Relaxed surfaces of AlPt7 (Fm-3m)

Miller indices refer to the conventional cell with roughly a = 7.8 Å. A slab's termination, or an adsorbate's site, needn't be the most stable one. Unless it was free, the lattice is the bulk crystal's, which may come from another functional.

A (111) slab (3 Al and 21 Pt atoms), relaxed in r2SCAN with the first 8 atoms held:
24
Lattice="5.5437 0 0 -2.7719 4.801 0 0 0 25.5361" pbc="T T F"
Pt 0 1.6 11.636
Pt 2.772 1.6 11.636
Pt -1.386 4.001 11.636
Pt 1.386 4.001 11.636
Pt 1.386 0.8 13.9
Pt 4.158 0.8 13.9
Al 0 3.201 13.9
Pt 2.772 3.201 13.9
Pt 1.367 0.789 7.133
Pt 4.177 0.789 7.133
Pt 0 3.201 7.111
Pt 2.772 3.222 7.133
Al 0 0 9.259
Pt 2.772 0.003 9.391
Pt 1.388 2.399 9.391
Pt 4.156 2.399 9.391
Pt 0 0 16.175
Pt -1.385 2.401 16.156
Pt 1.385 2.401 16.156
Pt 0 4.8 16.156
Pt 0 1.596 18.438
Al 2.772 1.6 18.37
Pt -1.39 4.003 18.438
Pt 1.39 4.003 18.438

A (331) slab (6 Al and 42 Pt atoms), relaxed in r2SCAN with the first 20 atoms held:
48
Lattice="5.5437 0 0 2.7719 12.0823 0 0 0 25.0118" pbc="T T F"
Pt 1.386 2.862 10.707
Pt 4.158 2.862 10.707
Pt 2.772 8.903 10.707
Al 5.544 8.903 10.707
Pt 2.772 5.087 11.607
Pt 5.544 5.087 11.607
Pt 4.158 11.128 11.607
Pt 6.93 11.128 11.607
Pt 2.772 1.272 12.506
Al 5.544 1.272 12.506
Pt 4.158 7.313 12.506
Pt 6.93 7.313 12.506
Pt 1.386 3.498 13.405
Pt 4.158 3.498 13.405
Pt 2.772 9.539 13.405
Pt 5.544 9.539 13.405
Al 2.772 5.723 14.305
Pt 5.544 5.723 14.305
Pt 4.158 11.764 14.305
Pt 6.93 11.764 14.305
Pt 2.775 0.161 7.139
Al 5.54 0.213 7.303
Pt 1.397 2.299 8.007
Pt 4.147 2.302 8.009
Pt 2.771 8.316 8.178
Pt 5.541 8.358 8.347
Pt 4.124 10.594 8.727
Pt 6.962 10.592 8.73
Al 2.77 4.376 8.939
Pt 5.546 4.415 8.856
Pt 4.124 6.51 9.664
Pt 6.961 6.513 9.668
Pt 2.771 0.626 9.817
Pt 5.544 0.656 9.861
Pt 5.542 1.923 15.224
Pt 6.929 7.949 15.156
Pt 4.161 7.952 15.158
Pt 2.771 1.941 15.344
Pt 1.396 4.136 16.094
Pt 4.144 4.136 16.093
Pt 2.771 10.123 16.176
Al 5.538 10.162 16.484
Pt 1.416 0.186 16.9
Pt 4.12 0.182 16.9
Pt 2.77 6.249 16.899
Pt 5.541 6.252 16.997
Pt 4.182 8.438 17.776
Pt 6.9 8.439 17.772

A (110) slab (4 Al and 28 Pt atoms), relaxed in r2SCAN:
32
Lattice="5.5437 0 0 0 7.84 0 0 0 25.3075" pbc="T T F"
Pt 1.353 1.887 7.35
Pt 4.191 1.887 7.35
Pt 0 3.933 8.469
Pt 2.772 7.813 8.489
Al 0 0.067 8.579
Pt 2.772 3.956 8.571
Pt 1.356 5.926 9.707
Pt 4.187 5.926 9.707
Pt 1.401 1.99 10.009
Pt 4.143 1.99 10.009
Al 2.772 3.98 11.213
Pt 0 3.947 11.259
Pt 0 7.809 11.282
Pt 2.772 7.783 11.26
Pt 1.391 5.834 12.599
Pt 4.152 5.834 12.599
Pt 1.38 1.914 12.709
Pt 4.163 1.914 12.709
Pt 2.772 0.027 14.049
Pt 0 3.863 14.048
Pt 2.772 3.889 14.025
Al 0 0.06 14.094
Pt 1.371 5.91 15.298
Pt 4.173 5.91 15.298
Pt 1.416 2.006 15.601
Pt 4.128 2.006 15.601
Pt 0 0.036 16.736
Al 2.772 3.987 16.729
Pt 2.772 0.013 16.839
Pt 0 3.893 16.819
Pt 1.419 5.807 17.958
Pt 4.124 5.807 17.958

A (211) slab (7 Al and 49 Pt atoms), relaxed in r2SCAN with the first 24 atoms held:
56
Lattice="5.5437 0 0 0 13.5794 0 0 0 24.6222" pbc="T T F"
Al 0 0 10.311
Pt 2.772 0 10.311
Pt 0 6.79 10.311
Pt 2.772 6.79 10.311
Pt 1.386 4.526 11.111
Pt 4.158 4.526 11.111
Pt 1.386 11.316 11.111
Pt 4.158 11.316 11.111
Pt 0 2.263 11.911
Pt 2.772 2.263 11.911
Pt 0 9.053 11.911
Al 2.772 9.053 11.911
Pt 1.386 0 12.711
Pt 4.158 0 12.711
Pt 1.386 6.79 12.711
Pt 4.158 6.79 12.711
Al 0 4.526 13.511
Pt 2.772 4.526 13.511
Pt 0 11.316 13.511
Pt 2.772 11.316 13.511
Pt 1.386 2.263 14.312
Pt 4.158 2.263 14.312
Pt 1.386 9.053 14.312
Pt 4.158 9.053 14.312
Pt 0 2.126 7.265
Pt 2.772 2.259 7.288
Al 0 8.884 7.344
Pt 2.772 8.901 7.266
Pt 1.375 6.677 7.914
Pt 4.169 6.677 7.914
Pt 1.343 13.485 7.991
Pt 4.201 13.485 7.991
Al 2.772 4.523 8.439
Pt 0 11.199 8.504
Pt 0 4.469 8.603
Pt 2.772 11.311 8.575
Pt 1.389 2.277 9.578
Pt 4.155 2.277 9.578
Pt 1.391 9.081 9.557
Pt 4.152 9.081 9.557
Pt 0 6.72 15.03
Pt 0 13.53 15.027
Pt 2.772 6.766 15.108
Al 2.772 13.539 15.064
Pt 1.367 4.548 15.984
Pt 4.177 4.548 15.984
Pt 1.365 11.28 16.024
Pt 4.178 11.28 16.024
Al 0 9.116 16.645
Pt 0 2.356 16.713
Pt 2.772 2.38 16.728
Pt 2.772 9.151 16.746
Pt 1.437 0.12 17.224
Pt 4.107 0.12 17.224
Pt 1.336 7.037 17.367
Pt 4.207 7.037 17.367
